Relaxed structures: I41/amd YSi2(103) on P63/mmc MnTe(10-12)

2 cells of YSi2(103) on 2 of MnTe(10-12), with [010] along [1-210]; the film is strained by +4.0% and +3.1% in the plane and −3.1% along its normal. The learned potential PET-MAD placed the film on the substrate, for up to three pairs of terminations. DFT then relaxed up to 6 Å on each side of the interface, with the rest of the substrate held and the rest of the film rigid, and the same atoms of each slab alone.

The interface (40 Mn, 32 Si, 40 Te and 16 Y atoms), relaxed in r2SCAN+rVV10:
128
Lattice="4.1127 0 0 0 19.383 0 0 0 50.4" pbc="T T F"
Te 2.058 2.885 7.274
Te 2.058 12.577 7.274
Mn 0.001 1.053 7.914
Mn 0.001 10.745 7.914
Te 2.057 8.469 8.038
Te 2.057 18.16 8.038
Mn 2.054 5.636 8.079
Mn 2.054 15.327 8.079
Te 0.001 5.329 9.962
Te 0.001 15.02 9.962
Mn 2.057 3.224 10.217
Mn 0.002 8.206 10.243
Mn 2.057 12.915 10.217
Mn 0.002 17.897 10.243
Te 0.002 1.311 10.78
Te 0.002 11.002 10.78
Te 2.056 7.89 12.466
Te 2.056 17.582 12.466
Mn 2.056 1.058 12.869
Mn 0 5.904 12.869
Mn 2.056 10.749 12.869
Mn 0 15.595 12.869
Te 2.056 3.917 13.271
Te 2.056 13.609 13.271
Te 0 0.817 14.881
Te 0 10.508 14.881
Mn 0 3.676 15.284
Mn 2.056 8.522 15.284
Mn 0 13.367 15.284
Mn 2.056 18.213 15.284
Te 0 6.535 15.686
Te 0 16.227 15.686
Te 2.056 3.435 17.296
Te 2.056 13.126 17.296
Mn 0 1.448 17.699
Mn 2.056 6.294 17.699
Mn 0 11.139 17.699
Mn 2.056 15.985 17.699
Te 2.056 9.153 18.101
Te 2.056 18.844 18.101
Te 0 6.052 19.711
Te 0 15.744 19.711
Mn 2.056 4.066 20.114
Mn 0 8.912 20.114
Mn 2.056 13.757 20.114
Mn 0 18.603 20.114
Te 0 2.079 20.516
Te 0 11.771 20.516
Te 2.056 8.67 22.127
Te 2.056 18.362 22.127
Mn 2.056 1.838 22.529
Mn 0 6.684 22.529
Mn 2.056 11.529 22.529
Mn 0 16.375 22.529
Te 2.056 4.697 22.931
Te 2.056 14.389 22.931
Te 0 1.597 24.542
Te 0 11.288 24.542
Mn 0 4.456 24.944
Mn 2.056 9.302 24.944
Mn 0 14.147 24.944
Mn 2.056 18.993 24.944
Te 0.013 7.306 25.413
Te 4.099 16.998 25.413
Te 1.941 4.186 27.023
Te 2.172 13.877 27.024
Mn 3.897 2.122 27.398
Mn 0.216 11.814 27.398
Mn 2.117 7.038 27.512
Mn 1.996 16.73 27.512
Te 1.825 0.2 27.849
Te 2.288 9.891 27.849
Te 0.143 6.889 29.57
Te 3.971 16.581 29.57
Mn 1.51 4.586 29.893
Mn 2.607 14.276 29.894
Te 3.523 2.779 30.221
Mn 0.78 9.675 30.172
Te 0.594 12.47 30.222
Mn 3.338 19.368 30.171
Si 2.879 9.561 31.826
Si 1.238 19.253 31.825
Si 1.106 4.175 32.486
Si 3.013 13.866 32.487
Y 0.928 7.373 32.626
Y 3.19 17.065 32.625
Y 3.244 1.772 33.247
Y 0.874 11.464 33.248
Si 3.139 5.118 33.348
Si 0.979 14.811 33.348
Si 2.986 9.223 34.085
Si 1.132 18.915 34.085
Si 3.051 6.919 34.809
Si 1.066 16.611 34.809
Si 1.083 1.394 35.559
Y 1.061 4.625 35.625
Si 3.034 11.085 35.559
Y 3.057 14.318 35.625
Si 3.128 2.351 36.31
Y 0.99 8.764 36.318
Si 0.988 12.043 36.31
Y 3.129 18.455 36.318
Si 3.09 6.556 37.099
Si 1.034 16.247 37.099
Si 3.086 4.25 37.748
Si 1.029 13.942 37.748
Y 1.028 1.933 38.499
Y 3.085 11.624 38.499
Si 3.087 8.398 38.566
Si 1.03 18.089 38.566
Si 1.032 9.337 39.242
Si 3.089 19.029 39.242
Y 1.031 6.105 39.255
Y 3.087 15.796 39.255
Si 3.092 3.798 40.012
Si 1.035 13.49 40.012
Si 3.083 1.468 40.713
Si 1.026 11.159 40.713
Si 3.087 5.56 41.608
Y 3.078 8.927 41.58
Si 1.031 15.251 41.608
Y 1.022 18.618 41.58
Y 1.029 3.195 42.116
Y 3.086 12.886 42.116
Si 1.034 6.542 42.349
Si 3.091 16.234 42.349
Si 3.084 1.147 42.972
Si 1.027 10.838 42.972

The strained slab of I41/amd YSi2(103) alone (32 Si and 16 Y atoms), relaxed in r2SCAN+rVV10:
48
Lattice="4.1127 0 0 0 19.383 0 0 0 25.6" pbc="T T F"
Si 3.089 9.501 7.292
Si 1.033 19.192 7.292
Si 1.033 4.081 7.821
Si 3.089 13.772 7.821
Y 1.033 7.429 8.13
Y 3.09 17.12 8.13
Si 3.09 5.081 8.571
Si 1.033 14.773 8.571
Y 3.089 1.692 8.717
Y 1.033 11.383 8.717
Si 3.09 9.149 9.54
Si 1.033 18.84 9.54
Si 3.089 6.802 10.193
Si 1.033 16.494 10.193
Si 1.033 1.348 10.959
Y 1.034 4.556 10.97
Si 3.089 11.04 10.959
Y 3.09 14.247 10.97
Si 3.089 2.245 11.685
Y 1.034 8.694 11.747
Si 1.033 11.937 11.685
Y 3.09 18.385 11.747
Si 3.093 6.45 12.487
Si 1.037 16.142 12.487
Si 3.089 4.145 13.136
Si 1.032 13.836 13.136
Y 1.031 1.827 13.886
Y 3.088 11.519 13.886
Si 3.09 8.292 13.954
Si 1.033 17.984 13.954
Y 1.034 5.999 14.642
Si 1.035 9.232 14.629
Y 3.09 15.691 14.642
Si 3.092 18.923 14.629
Si 3.095 3.693 15.4
Si 1.038 13.384 15.4
Si 3.086 1.362 16.1
Si 1.03 11.053 16.1
Si 3.09 5.454 16.995
Y 3.081 8.821 16.968
Si 1.034 15.146 16.995
Y 1.025 18.513 16.968
Y 1.032 3.089 17.503
Y 3.089 12.781 17.503
Si 1.037 6.437 17.737
Si 3.094 16.128 17.737
Si 3.087 1.041 18.359
Si 1.03 10.733 18.359
